Relaxed structures from a DFT study of an adlayer of PF3 on Mo/N-terminated β-Mo2N(001)

They can include metastable forms and reference structures, such as a clean host or a free molecule. Learned potentials proposed many of the starting structures, and made any amorphous part.

A slab (F15Mo72N36P5), relaxed in rev-vdW-DF2 with the first 72 atoms held:
128
Lattice="12.0037 0 0 -3.0009 9.0027 0 0 0 27.5" pbc="T T F"
Mo 1.511 1.5 6
Mo 7.512 1.5 6
Mo -1.49 4.501 6
Mo 4.511 4.501 6
Mo 1.51 7.502 6
Mo 7.512 7.502 6
N 0.01 0 6.094
N 6.012 0 6.094
N 3.011 3.001 6.094
N 9.013 3.001 6.094
N 0.01 6.002 6.094
N 6.012 6.002 6.094
Mo 4.511 1.5 6.189
Mo 10.513 1.5 6.189
Mo 1.511 4.501 6.189
Mo 7.512 4.501 6.189
Mo -1.49 7.502 6.189
Mo 4.511 7.502 6.189
Mo 3.011 0 7.997
Mo 9.013 0 7.997
Mo 0.01 3.001 7.997
Mo 6.012 3.001 7.997
Mo 3.011 6.002 7.997
Mo 9.013 6.002 7.997
N 1.511 1.5 8.091
N 7.512 1.5 8.091
N -1.49 4.501 8.091
N 4.511 4.501 8.091
N 1.51 7.502 8.091
N 7.512 7.502 8.091
Mo 0.01 0 8.185
Mo 6.012 0 8.185
Mo 3.011 3.001 8.185
Mo 9.013 3.001 8.185
Mo 0.01 6.002 8.185
Mo 6.012 6.002 8.185
Mo 4.511 1.5 9.993
Mo 10.513 1.5 9.993
Mo 1.511 4.501 9.993
Mo 7.512 4.501 9.993
Mo -1.49 7.502 9.993
Mo 4.511 7.502 9.993
N 3.011 0 10.088
N 9.013 0 10.088
N 0.01 3.001 10.088
N 6.012 3.001 10.088
N 3.011 6.002 10.088
N 9.013 6.002 10.088
Mo 1.511 1.5 10.182
Mo 7.512 1.5 10.182
Mo -1.49 4.501 10.182
Mo 4.511 4.501 10.182
Mo 1.51 7.502 10.182
Mo 7.512 7.502 10.182
Mo 0.01 0 11.99
Mo 6.012 0 11.99
Mo 3.011 3.001 11.99
Mo 9.013 3.001 11.99
Mo 0.01 6.002 11.99
Mo 6.012 6.002 11.99
N 4.511 1.5 12.084
N 10.513 1.5 12.084
N 1.511 4.501 12.084
N 7.512 4.501 12.084
N -1.49 7.502 12.084
N 4.511 7.502 12.084
Mo 3.011 0 12.178
Mo 9.013 0 12.178
Mo 0.01 3.001 12.178
Mo 6.012 3.001 12.178
Mo 3.011 6.002 12.178
Mo 9.013 6.002 12.178
N 6.013 0.004 14.022
N 3.007 3.003 14.016
N 0.014 6.001 14.02
N 6.007 5.999 14.025
N -2.989 8.998 14.018
Mo 1.504 1.501 14.147
N 9.015 3.003 14.068
Mo 1.512 7.5 14.124
Mo 7.513 7.501 14.133
Mo 7.489 1.472 14.193
Mo -1.465 4.531 14.194
Mo 4.511 4.503 14.173
Mo 4.501 1.495 14.272
Mo 10.512 1.502 14.259
Mo 1.524 4.514 14.276
Mo 7.517 4.506 14.266
Mo -1.488 7.511 14.267
Mo 4.509 7.492 14.277
Mo 0.013 3.003 15.991
Mo 6.008 2.989 15.983
Mo 9.004 3.001 16.044
Mo 3.008 6.014 15.991
Mo 9.018 6.016 15.986
Mo 0.015 8.999 15.981
Mo 6.005 8.994 15.98
Mo 11.963 0.077 16.129
Mo 3.043 2.998 16.12
Mo -0.055 6.005 16.129
Mo 6.066 5.957 16.143
Mo 3.058 8.996 16.131
N 1.54 1.509 16.231
N 1.499 7.498 16.2
N 7.523 7.515 16.22
N 7.532 1.535 16.338
N 4.512 4.52 16.27
N 10.481 4.457 16.327
P 11.577 0.787 18.371
P 3.309 2.874 18.511
P 6.463 5.777 18.51
P -0.438 6.235 18.492
P 3.225 8.526 18.484
F -0.025 2.344 18.604
F 2.845 7.029 18.879
F 10.106 0.866 18.962
F 4.804 2.936 19.044
F -1.946 6.066 18.967
F 7.285 4.558 19.114
F 7.291 6.935 19.2
F -0.101 7.614 19.187
F 4.629 8.64 19.201
F 2.813 1.583 19.268
F 2.727 3.948 19.51
F 5.267 5.695 19.54
F 5.39 0.219 19.632
F 0.186 5.291 19.595
F 0.256 0.253 19.695

A slab (F15Mo72N36P5), relaxed in rev-vdW-DF2 with the first 72 atoms held:
128
Lattice="12.0037 0 0 -3.0009 9.0027 0 0 0 27.5" pbc="T T F"
Mo 1.511 1.5 6
Mo 7.512 1.5 6
Mo -1.49 4.501 6
Mo 4.511 4.501 6
Mo 1.51 7.502 6
Mo 7.512 7.502 6
N 0.01 0 6.094
N 6.012 0 6.094
N 3.011 3.001 6.094
N 9.013 3.001 6.094
N 0.01 6.002 6.094
N 6.012 6.002 6.094
Mo 4.511 1.5 6.189
Mo 10.513 1.5 6.189
Mo 1.511 4.501 6.189
Mo 7.512 4.501 6.189
Mo -1.49 7.502 6.189
Mo 4.511 7.502 6.189
Mo 3.011 0 7.997
Mo 9.013 0 7.997
Mo 0.01 3.001 7.997
Mo 6.012 3.001 7.997
Mo 3.011 6.002 7.997
Mo 9.013 6.002 7.997
N 1.511 1.5 8.091
N 7.512 1.5 8.091
N -1.49 4.501 8.091
N 4.511 4.501 8.091
N 1.51 7.502 8.091
N 7.512 7.502 8.091
Mo 0.01 0 8.185
Mo 6.012 0 8.185
Mo 3.011 3.001 8.185
Mo 9.013 3.001 8.185
Mo 0.01 6.002 8.185
Mo 6.012 6.002 8.185
Mo 4.511 1.5 9.993
Mo 10.513 1.5 9.993
Mo 1.511 4.501 9.993
Mo 7.512 4.501 9.993
Mo -1.49 7.502 9.993
Mo 4.511 7.502 9.993
N 3.011 0 10.088
N 9.013 0 10.088
N 0.01 3.001 10.088
N 6.012 3.001 10.088
N 3.011 6.002 10.088
N 9.013 6.002 10.088
Mo 1.511 1.5 10.182
Mo 7.512 1.5 10.182
Mo -1.49 4.501 10.182
Mo 4.511 4.501 10.182
Mo 1.51 7.502 10.182
Mo 7.512 7.502 10.182
Mo 0.01 0 11.99
Mo 6.012 0 11.99
Mo 3.011 3.001 11.99
Mo 9.013 3.001 11.99
Mo 0.01 6.002 11.99
Mo 6.012 6.002 11.99
N 4.511 1.5 12.084
N 10.513 1.5 12.084
N 1.511 4.501 12.084
N 7.512 4.501 12.084
N -1.49 7.502 12.084
N 4.511 7.502 12.084
Mo 3.011 0 12.178
Mo 9.013 0 12.178
Mo 0.01 3.001 12.178
Mo 6.012 3.001 12.178
Mo 3.011 6.002 12.178
Mo 9.013 6.002 12.178
N 6.011 0.003 14.023
N 3.009 3.005 14.011
N 9.019 3.003 14.048
N 0.018 5.996 14.014
N 6.013 6 14.027
N 0.02 0.008 14.051
Mo 1.556 1.504 14.14
Mo -1.484 4.543 14.132
Mo 1.513 7.495 14.141
Mo 7.496 1.484 14.182
Mo 10.469 1.463 14.229
Mo 4.508 4.506 14.156
Mo 7.491 7.485 14.164
Mo 4.508 1.501 14.277
Mo 7.52 4.495 14.269
Mo 1.575 4.565 14.262
Mo -1.49 7.506 14.256
Mo 4.507 7.495 14.28
Mo -0.012 0.038 16.033
Mo 6.001 2.999 15.984
Mo 3.012 5.995 15.996
Mo 9.009 6.017 15.98
Mo 0.018 9.001 15.988
Mo 5.983 8.974 15.972
Mo 6.052 0.019 16.131
Mo -0.045 2.95 16.078
Mo 3.019 3.009 16.119
Mo 9.049 2.961 16.055
Mo 6.099 5.988 16.147
Mo -0.026 6.062 16.123
N 1.548 1.456 16.244
N 4.534 4.525 16.247
N 10.467 4.543 16.224
N 1.545 7.509 16.23
N 7.534 1.541 16.305
N 7.53 7.571 16.29
P -0.789 2.439 18.2
F 9.58 2.66 18.422
P -0.437 6.563 18.429
P 3.094 3.084 18.524
P 6.45 5.855 18.531
P 3.303 8.76 18.512
F 11.285 0.953 18.802
F -0.295 8.113 18.81
F -1.9 6.287 18.986
F 2.909 7.344 19.097
F 4.765 8.916 19.109
F 4.528 3.111 19.195
F 7.223 4.626 19.171
F 7.289 7.009 19.203
F 2.507 4.304 19.334
F 2.433 1.923 19.36
F 5.229 5.831 19.534
F 5.576 0.621 19.617
F -0.431 3.167 19.569
F 0.334 6.026 19.696

A slab (F18Mo72N36P6), relaxed in rev-vdW-DF2 with the first 72 atoms held:
132
Lattice="12.0037 0 0 -3.0009 9.0027 0 0 0 27.5" pbc="T T F"
Mo 1.511 1.5 6
Mo 7.512 1.5 6
Mo -1.49 4.501 6
Mo 4.511 4.501 6
Mo 1.51 7.502 6
Mo 7.512 7.502 6
N 0.01 0 6.094
N 6.012 0 6.094
N 3.011 3.001 6.094
N 9.013 3.001 6.094
N 0.01 6.002 6.094
N 6.012 6.002 6.094
Mo 4.511 1.5 6.189
Mo 10.513 1.5 6.189
Mo 1.511 4.501 6.189
Mo 7.512 4.501 6.189
Mo -1.49 7.502 6.189
Mo 4.511 7.502 6.189
Mo 3.011 0 7.997
Mo 9.013 0 7.997
Mo 0.01 3.001 7.997
Mo 6.012 3.001 7.997
Mo 3.011 6.002 7.997
Mo 9.013 6.002 7.997
N 1.511 1.5 8.091
N 7.512 1.5 8.091
N -1.49 4.501 8.091
N 4.511 4.501 8.091
N 1.51 7.502 8.091
N 7.512 7.502 8.091
Mo 0.01 0 8.185
Mo 6.012 0 8.185
Mo 3.011 3.001 8.185
Mo 9.013 3.001 8.185
Mo 0.01 6.002 8.185
Mo 6.012 6.002 8.185
Mo 4.511 1.5 9.993
Mo 10.513 1.5 9.993
Mo 1.511 4.501 9.993
Mo 7.512 4.501 9.993
Mo -1.49 7.502 9.993
Mo 4.511 7.502 9.993
N 3.011 0 10.088
N 9.013 0 10.088
N 0.01 3.001 10.088
N 6.012 3.001 10.088
N 3.011 6.002 10.088
N 9.013 6.002 10.088
Mo 1.511 1.5 10.182
Mo 7.512 1.5 10.182
Mo -1.49 4.501 10.182
Mo 4.511 4.501 10.182
Mo 1.51 7.502 10.182
Mo 7.512 7.502 10.182
Mo 0.01 0 11.99
Mo 6.012 0 11.99
Mo 3.011 3.001 11.99
Mo 9.013 3.001 11.99
Mo 0.01 6.002 11.99
Mo 6.012 6.002 11.99
N 4.511 1.5 12.084
N 10.513 1.5 12.084
N 1.511 4.501 12.084
N 7.512 4.501 12.084
N -1.49 7.502 12.084
N 4.511 7.502 12.084
Mo 3.011 0 12.178
Mo 9.013 0 12.178
Mo 0.01 3.001 12.178
Mo 6.012 3.001 12.178
Mo 3.011 6.002 12.178
Mo 9.013 6.002 12.178
N 2.999 2.996 14.047
N 9.006 2.991 14.046
N 0.003 5.991 14.046
N 6.001 5.997 14.047
N 3.004 8.992 14.046
N 9.001 8.998 14.047
Mo 1.5 1.498 14.134
Mo 7.507 1.493 14.133
Mo -1.496 4.494 14.133
Mo 4.501 4.499 14.134
Mo 1.505 7.495 14.133
Mo 7.502 7.5 14.134
Mo 4.51 1.497 14.219
Mo 10.528 1.514 14.237
Mo 1.525 4.515 14.238
Mo 7.511 4.498 14.219
Mo -1.492 7.499 14.219
Mo 4.526 7.516 14.238
Mo 3.054 0.043 16.033
Mo 5.998 0.004 16.04
Mo 3.022 2.978 16.042
Mo 6.055 3.044 16.033
Mo 8.999 3.005 16.04
Mo -0.004 6.006 16.041
Mo 6.023 5.979 16.042
Mo 9.056 6.045 16.033
Mo -2.98 8.98 16.042
Mo 9.04 0.028 16.052
Mo 0.037 3.028 16.052
Mo 3.038 6.029 16.052
N 1.49 1.482 16.235
N 7.493 1.483 16.234
N 4.491 4.483 16.235
N 10.494 4.484 16.234
N 1.491 7.485 16.234
N 7.492 7.484 16.235
P 3.54 0.545 18.285
P 6.54 3.547 18.285
P 9.543 6.546 18.285
P 9.079 0.081 18.448
P 0.077 3.08 18.448
P 3.079 6.081 18.448
F 5.069 0.352 18.729
F 3.337 2.08 18.714
F 8.069 3.353 18.731
F 6.339 5.083 18.712
F -0.93 6.352 18.727
F -2.662 8.079 18.718
F 7.751 0.486 19.2
F 0.478 1.756 19.208
F 10.754 3.487 19.201
F 3.48 4.757 19.208
F 1.751 6.487 19.201
F 6.481 7.76 19.209
F 10.014 1.023 19.301
F 1.015 4.02 19.3
F 4.016 7.021 19.3
F 5.924 2.947 19.613
F 8.931 5.941 19.612
F -0.074 8.945 19.613

A slab (F18Mo72N36P6), relaxed in rev-vdW-DF2 with the first 72 atoms held:
132
Lattice="12.0037 0 0 -3.0009 9.0027 0 0 0 27.5" pbc="T T F"
Mo 1.511 1.5 6
Mo 7.512 1.5 6
Mo -1.49 4.501 6
Mo 4.511 4.501 6
Mo 1.51 7.502 6
Mo 7.512 7.502 6
N 0.01 0 6.094
N 6.012 0 6.094
N 3.011 3.001 6.094
N 9.013 3.001 6.094
N 0.01 6.002 6.094
N 6.012 6.002 6.094
Mo 4.511 1.5 6.189
Mo 10.513 1.5 6.189
Mo 1.511 4.501 6.189
Mo 7.512 4.501 6.189
Mo -1.49 7.502 6.189
Mo 4.511 7.502 6.189
Mo 3.011 0 7.997
Mo 9.013 0 7.997
Mo 0.01 3.001 7.997
Mo 6.012 3.001 7.997
Mo 3.011 6.002 7.997
Mo 9.013 6.002 7.997
N 1.511 1.5 8.091
N 7.512 1.5 8.091
N -1.49 4.501 8.091
N 4.511 4.501 8.091
N 1.51 7.502 8.091
N 7.512 7.502 8.091
Mo 0.01 0 8.185
Mo 6.012 0 8.185
Mo 3.011 3.001 8.185
Mo 9.013 3.001 8.185
Mo 0.01 6.002 8.185
Mo 6.012 6.002 8.185
Mo 4.511 1.5 9.993
Mo 10.513 1.5 9.993
Mo 1.511 4.501 9.993
Mo 7.512 4.501 9.993
Mo -1.49 7.502 9.993
Mo 4.511 7.502 9.993
N 3.011 0 10.088
N 9.013 0 10.088
N 0.01 3.001 10.088
N 6.012 3.001 10.088
N 3.011 6.002 10.088
N 9.013 6.002 10.088
Mo 1.511 1.5 10.182
Mo 7.512 1.5 10.182
Mo -1.49 4.501 10.182
Mo 4.511 4.501 10.182
Mo 1.51 7.502 10.182
Mo 7.512 7.502 10.182
Mo 0.01 0 11.99
Mo 6.012 0 11.99
Mo 3.011 3.001 11.99
Mo 9.013 3.001 11.99
Mo 0.01 6.002 11.99
Mo 6.012 6.002 11.99
N 4.511 1.5 12.084
N 10.513 1.5 12.084
N 1.511 4.501 12.084
N 7.512 4.501 12.084
N -1.49 7.502 12.084
N 4.511 7.502 12.084
Mo 3.011 0 12.178
Mo 9.013 0 12.178
Mo 0.01 3.001 12.178
Mo 6.012 3.001 12.178
Mo 3.011 6.002 12.178
Mo 9.013 6.002 12.178
N 0.009 -0.001 14.049
N 3.01 3 14.049
N 9.012 3 14.048
N 0.009 6.001 14.048
N 6.011 6.001 14.049
N 3.01 9.002 14.048
Mo 1.509 1.5 14.138
Mo 7.511 1.5 14.138
Mo -1.491 4.501 14.138
Mo 4.51 4.501 14.138
Mo 1.51 7.501 14.138
Mo 7.511 7.502 14.138
Mo 4.503 1.491 14.229
Mo 10.522 1.509 14.23
Mo 1.519 4.51 14.23
Mo 7.504 4.492 14.229
Mo -1.499 7.493 14.229
Mo 4.52 7.511 14.23
Mo 3.017 0.006 16.044
Mo 6.01 -0.001 16.04
Mo 0.007 2.998 16.046
Mo 3.011 2.998 16.04
Mo 6.018 3.007 16.044
Mo 9.011 3 16.04
Mo 0.008 6.001 16.04
Mo 3.008 5.999 16.046
Mo 6.012 5.999 16.04
Mo 9.019 6.008 16.044
Mo -2.991 9 16.04
Mo 6.009 9 16.046
N 1.508 1.498 16.238
N 7.51 1.499 16.238
N -1.493 4.5 16.238
N 4.509 4.499 16.238
N 1.508 7.5 16.238
N 7.51 7.5 16.238
P 3.255 0.247 18.408
P -0.2 2.79 18.418
P 6.257 3.248 18.408
P 2.8 5.793 18.419
P 9.258 6.248 18.409
P 5.8 8.794 18.418
F 7.366 0.084 19.022
F 0.09 1.354 19.021
F 2.976 1.694 18.993
F 7.703 2.968 18.995
F 10.371 3.084 19.025
F 3.095 4.36 19.025
F 5.979 4.695 18.993
F -1.3 5.97 18.995
F 1.364 6.082 19.022
F 6.091 7.36 19.025
F 8.976 7.693 18.996
F 1.699 8.97 18.997
F 9.594 0.587 19.527
F 5.481 2.474 19.544
F 0.598 3.581 19.527
F 8.484 5.47 19.544
F 3.591 6.591 19.527
F -0.523 8.476 19.543

A slab (F18Mo72N36P6), relaxed in rev-vdW-DF2 with the first 72 atoms held:
132
Lattice="12.0037 0 0 -3.0009 9.0027 0 0 0 27.5" pbc="T T F"
Mo 1.511 1.5 6
Mo 7.512 1.5 6
Mo -1.49 4.501 6
Mo 4.511 4.501 6
Mo 1.51 7.502 6
Mo 7.512 7.502 6
N 0.01 0 6.094
N 6.012 0 6.094
N 3.011 3.001 6.094
N 9.013 3.001 6.094
N 0.01 6.002 6.094
N 6.012 6.002 6.094
Mo 4.511 1.5 6.189
Mo 10.513 1.5 6.189
Mo 1.511 4.501 6.189
Mo 7.512 4.501 6.189
Mo -1.49 7.502 6.189
Mo 4.511 7.502 6.189
Mo 3.011 0 7.997
Mo 9.013 0 7.997
Mo 0.01 3.001 7.997
Mo 6.012 3.001 7.997
Mo 3.011 6.002 7.997
Mo 9.013 6.002 7.997
N 1.511 1.5 8.091
N 7.512 1.5 8.091
N -1.49 4.501 8.091
N 4.511 4.501 8.091
N 1.51 7.502 8.091
N 7.512 7.502 8.091
Mo 0.01 0 8.185
Mo 6.012 0 8.185
Mo 3.011 3.001 8.185
Mo 9.013 3.001 8.185
Mo 0.01 6.002 8.185
Mo 6.012 6.002 8.185
Mo 4.511 1.5 9.993
Mo 10.513 1.5 9.993
Mo 1.511 4.501 9.993
Mo 7.512 4.501 9.993
Mo -1.49 7.502 9.993
Mo 4.511 7.502 9.993
N 3.011 0 10.088
N 9.013 0 10.088
N 0.01 3.001 10.088
N 6.012 3.001 10.088
N 3.011 6.002 10.088
N 9.013 6.002 10.088
Mo 1.511 1.5 10.182
Mo 7.512 1.5 10.182
Mo -1.49 4.501 10.182
Mo 4.511 4.501 10.182
Mo 1.51 7.502 10.182
Mo 7.512 7.502 10.182
Mo 0.01 0 11.99
Mo 6.012 0 11.99
Mo 3.011 3.001 11.99
Mo 9.013 3.001 11.99
Mo 0.01 6.002 11.99
Mo 6.012 6.002 11.99
N 4.511 1.5 12.084
N 10.513 1.5 12.084
N 1.511 4.501 12.084
N 7.512 4.501 12.084
N -1.49 7.502 12.084
N 4.511 7.502 12.084
Mo 3.011 0 12.178
Mo 9.013 0 12.178
Mo 0.01 3.001 12.178
Mo 6.012 3.001 12.178
Mo 3.011 6.002 12.178
Mo 9.013 6.002 12.178
N 0.016 0.001 14.024
N 3.016 3.005 14.02
N 9.009 2.987 14.017
N 0.005 5.992 14.019
N 6.019 6.004 14.025
N 3.008 8.991 14.02
Mo -1.493 4.497 14.147
Mo 1.509 1.507 14.162
Mo 7.51 1.498 14.157
Mo 4.513 4.506 14.164
Mo 1.508 7.5 14.156
Mo 7.513 7.507 14.17
Mo 4.528 1.508 14.264
Mo 10.533 1.506 14.28
Mo 1.527 4.504 14.274
Mo 7.533 4.512 14.268
Mo -1.471 7.513 14.268
Mo 4.532 7.505 14.279
Mo 2.994 0.005 15.981
Mo 9.005 0 15.993
Mo 0.003 3.005 15.989
Mo 5.992 3.005 15.984
Mo 3.005 6.003 15.99
Mo 8.999 6.011 15.983
Mo 6.086 0.002 16.12
Mo 3.077 2.948 16.127
Mo 9.073 3.02 16.115
Mo 0.086 6.005 16.118
Mo 6.086 5.955 16.138
Mo -2.939 8.979 16.134
N 7.532 1.581 16.242
N -1.467 4.58 16.228
N 1.528 7.585 16.241
N 1.5 1.537 16.253
N 4.496 4.539 16.254
N 7.507 7.54 16.263
P 6.801 0.116 18.405
P 9.735 3.248 18.412
P 0.799 6.106 18.405
P 3.482 2.673 18.485
P 6.349 5.78 18.535
F 2.427 5.959 18.481
F 5.426 8.975 18.5
F -0.666 3.013 18.567
P -2.758 8.943 18.553
F 4.803 3.355 19.011
F 3.752 1.237 19.096
F 9.758 4.699 19.051
F 1.212 1.001 19.192
F 6.76 1.499 19.168
F 6.998 4.519 19.24
F 7.272 6.851 19.224
F 0.754 7.491 19.166
F -2.221 7.673 19.326
F 11.014 0.246 19.489
F 5.106 5.922 19.501
F 2.538 3.205 19.635
F 0.475 5.188 19.635
F 3.456 8.201 19.631
F 9.294 2.459 19.694

A slab (F18Mo72N36P6), relaxed in rev-vdW-DF2 with the first 72 atoms held:
132
Lattice="12.0037 0 0 -3.0009 9.0027 0 0 0 27.5" pbc="T T F"
Mo 1.511 1.5 6
Mo 7.512 1.5 6
Mo -1.49 4.501 6
Mo 4.511 4.501 6
Mo 1.51 7.502 6
Mo 7.512 7.502 6
N 0.01 0 6.094
N 6.012 0 6.094
N 3.011 3.001 6.094
N 9.013 3.001 6.094
N 0.01 6.002 6.094
N 6.012 6.002 6.094
Mo 4.511 1.5 6.189
Mo 10.513 1.5 6.189
Mo 1.511 4.501 6.189
Mo 7.512 4.501 6.189
Mo -1.49 7.502 6.189
Mo 4.511 7.502 6.189
Mo 3.011 0 7.997
Mo 9.013 0 7.997
Mo 0.01 3.001 7.997
Mo 6.012 3.001 7.997
Mo 3.011 6.002 7.997
Mo 9.013 6.002 7.997
N 1.511 1.5 8.091
N 7.512 1.5 8.091
N -1.49 4.501 8.091
N 4.511 4.501 8.091
N 1.51 7.502 8.091
N 7.512 7.502 8.091
Mo 0.01 0 8.185
Mo 6.012 0 8.185
Mo 3.011 3.001 8.185
Mo 9.013 3.001 8.185
Mo 0.01 6.002 8.185
Mo 6.012 6.002 8.185
Mo 4.511 1.5 9.993
Mo 10.513 1.5 9.993
Mo 1.511 4.501 9.993
Mo 7.512 4.501 9.993
Mo -1.49 7.502 9.993
Mo 4.511 7.502 9.993
N 3.011 0 10.088
N 9.013 0 10.088
N 0.01 3.001 10.088
N 6.012 3.001 10.088
N 3.011 6.002 10.088
N 9.013 6.002 10.088
Mo 1.511 1.5 10.182
Mo 7.512 1.5 10.182
Mo -1.49 4.501 10.182
Mo 4.511 4.501 10.182
Mo 1.51 7.502 10.182
Mo 7.512 7.502 10.182
Mo 0.01 0 11.99
Mo 6.012 0 11.99
Mo 3.011 3.001 11.99
Mo 9.013 3.001 11.99
Mo 0.01 6.002 11.99
Mo 6.012 6.002 11.99
N 4.511 1.5 12.084
N 10.513 1.5 12.084
N 1.511 4.501 12.084
N 7.512 4.501 12.084
N -1.49 7.502 12.084
N 4.511 7.502 12.084
Mo 3.011 0 12.178
Mo 9.013 0 12.178
Mo 0.01 3.001 12.178
Mo 6.012 3.001 12.178
Mo 3.011 6.002 12.178
Mo 9.013 6.002 12.178
N 6.023 0.005 14.023
N 3.009 2.992 14.021
N 9.02 3.008 14.02
N 0.026 6.008 14.015
N 6.006 5.991 14.029
N -2.997 8.997 14.015
Mo 1.504 1.503 14.161
Mo 7.509 1.506 14.16
Mo -1.487 4.505 14.15
Mo 4.509 4.495 14.17
Mo 1.517 7.506 14.155
Mo 7.506 7.495 14.151
Mo 4.526 1.502 14.271
Mo 10.522 1.499 14.268
Mo 1.514 4.486 14.272
Mo 7.517 4.498 14.271
Mo -1.488 7.493 14.258
Mo 4.517 7.491 14.277
Mo 9.017 0.018 15.984
Mo 0.011 3.006 15.986
Mo 6 3.015 15.997
Mo 3.01 6.021 15.989
Mo 9.012 6.025 15.983
Mo -0.008 8.999 15.98
Mo 9.044 2.945 16.117
Mo 3.082 2.951 16.127
Mo 0.024 5.933 16.111
Mo 6.088 5.966 16.143
Mo -2.925 8.943 16.113
Mo 3.047 8.938 16.128
N 7.453 1.512 16.247
N 10.449 4.504 16.237
N 1.444 7.505 16.239
N 7.5 7.551 16.24
N 1.497 1.547 16.25
N 4.5 4.552 16.258
F 9.224 0.556 18.372
P 9.057 2.185 18.386
P -0.055 5.223 18.398
F 3.037 6.526 18.384
P 3.094 8.167 18.389
F -0.561 8.707 18.391
P -2.196 8.776 18.368
P 3.66 2.903 18.467
F 0.254 3.627 18.519
P 6.492 5.927 18.54
F 5.248 3.086 18.674
F -1.457 5.126 19.126
F 7.6 4.986 19.178
F 7.013 7.269 19.181
F 7.736 2.15 19.254
F 0.716 0.982 19.389
F -2.42 7.622 19.411
F 1.88 8.317 19.387
F 3.474 1.728 19.49
F 3.207 4.053 19.451
F 4.23 8.301 19.469
F 10.067 2.442 19.562
F 5.366 5.617 19.597
F 0.79 5.682 19.64

A slab (F21Mo72N36P7), relaxed in rev-vdW-DF2 with the first 72 atoms held:
136
Lattice="12.0037 0 0 -3.0009 9.0027 0 0 0 27.5" pbc="T T F"
Mo 1.511 1.5 6
Mo 7.512 1.5 6
Mo -1.49 4.501 6
Mo 4.511 4.501 6
Mo 1.51 7.502 6
Mo 7.512 7.502 6
N 0.01 0 6.094
N 6.012 0 6.094
N 3.011 3.001 6.094
N 9.013 3.001 6.094
N 0.01 6.002 6.094
N 6.012 6.002 6.094
Mo 4.511 1.5 6.189
Mo 10.513 1.5 6.189
Mo 1.511 4.501 6.189
Mo 7.512 4.501 6.189
Mo -1.49 7.502 6.189
Mo 4.511 7.502 6.189
Mo 3.011 0 7.997
Mo 9.013 0 7.997
Mo 0.01 3.001 7.997
Mo 6.012 3.001 7.997
Mo 3.011 6.002 7.997
Mo 9.013 6.002 7.997
N 1.511 1.5 8.091
N 7.512 1.5 8.091
N -1.49 4.501 8.091
N 4.511 4.501 8.091
N 1.51 7.502 8.091
N 7.512 7.502 8.091
Mo 0.01 0 8.185
Mo 6.012 0 8.185
Mo 3.011 3.001 8.185
Mo 9.013 3.001 8.185
Mo 0.01 6.002 8.185
Mo 6.012 6.002 8.185
Mo 4.511 1.5 9.993
Mo 10.513 1.5 9.993
Mo 1.511 4.501 9.993
Mo 7.512 4.501 9.993
Mo -1.49 7.502 9.993
Mo 4.511 7.502 9.993
N 3.011 0 10.088
N 9.013 0 10.088
N 0.01 3.001 10.088
N 6.012 3.001 10.088
N 3.011 6.002 10.088
N 9.013 6.002 10.088
Mo 1.511 1.5 10.182
Mo 7.512 1.5 10.182
Mo -1.49 4.501 10.182
Mo 4.511 4.501 10.182
Mo 1.51 7.502 10.182
Mo 7.512 7.502 10.182
Mo 0.01 0 11.99
Mo 6.012 0 11.99
Mo 3.011 3.001 11.99
Mo 9.013 3.001 11.99
Mo 0.01 6.002 11.99
Mo 6.012 6.002 11.99
N 4.511 1.5 12.084
N 10.513 1.5 12.084
N 1.511 4.501 12.084
N 7.512 4.501 12.084
N -1.49 7.502 12.084
N 4.511 7.502 12.084
Mo 3.011 0 12.178
Mo 9.013 0 12.178
Mo 0.01 3.001 12.178
Mo 6.012 3.001 12.178
Mo 3.011 6.002 12.178
Mo 9.013 6.002 12.178
N 3.012 3.003 14.018
N 9.011 2.989 14.019
N 0.009 6.011 14.024
N 6.024 6.01 14.028
N 3.012 8.997 14.013
N 0.023 0.003 14.052
Mo 1.49 1.53 14.143
Mo -1.497 4.515 14.133
Mo 4.511 4.508 14.118
Mo 1.525 7.491 14.098
Mo 4.55 1.528 14.236
Mo 7.524 1.487 14.156
Mo 1.539 4.504 14.244
Mo -1.537 7.465 14.239
Mo 7.524 7.503 14.192
Mo 10.54 1.525 14.275
Mo 7.568 4.551 14.269
Mo 4.528 7.512 14.275
Mo 6.021 3.015 15.93
Mo -0.003 3 15.976
Mo 3.019 6.002 15.959
Mo 9.011 6.018 15.988
Mo -0.067 8.933 16.013
Mo 5.985 8.993 15.973
Mo 6.048 0.047 16.105
Mo 3.158 2.893 16.111
Mo 9.054 3.073 16.112
Mo 0.148 5.961 16.128
Mo 6.077 6.006 16.128
Mo 11.961 0.088 16.184
N 1.508 1.576 16.226
N 7.57 1.573 16.246
N -1.449 4.58 16.208
N 4.532 4.551 16.198
N 1.572 7.563 16.16
N 7.53 7.532 16.294
F 5.718 3.149 18.167
P 1.09 5.384 18.236
P 4.122 2.742 18.326
F 2.621 5.964 18.327
P -0.358 8.419 18.288
F 5.335 8.639 18.331
P 6.772 0.09 18.407
P 9.326 3.812 18.397
P 11.522 0.663 18.548
F 1.466 3.869 18.507
F 9.03 5.414 18.481
P 6.181 6.013 18.623
F -1.275 7.292 18.922
F 10.076 1.115 19.025
F 0.249 1.954 19.049
F -1.214 3.983 18.979
F 0.966 8.027 19.072
F 7.125 1.414 19.178
F 7.112 7.126 19.217
F 2.208 0.537 19.329
F 4.441 1.562 19.322
F 3.879 3.805 19.478
F 4.881 6.286 19.462
F 6.682 4.863 19.577
F 3.371 8.268 19.672
F 8.676 3.384 19.754
F 0.743 5.643 19.759
F 8.788 8.784 19.829
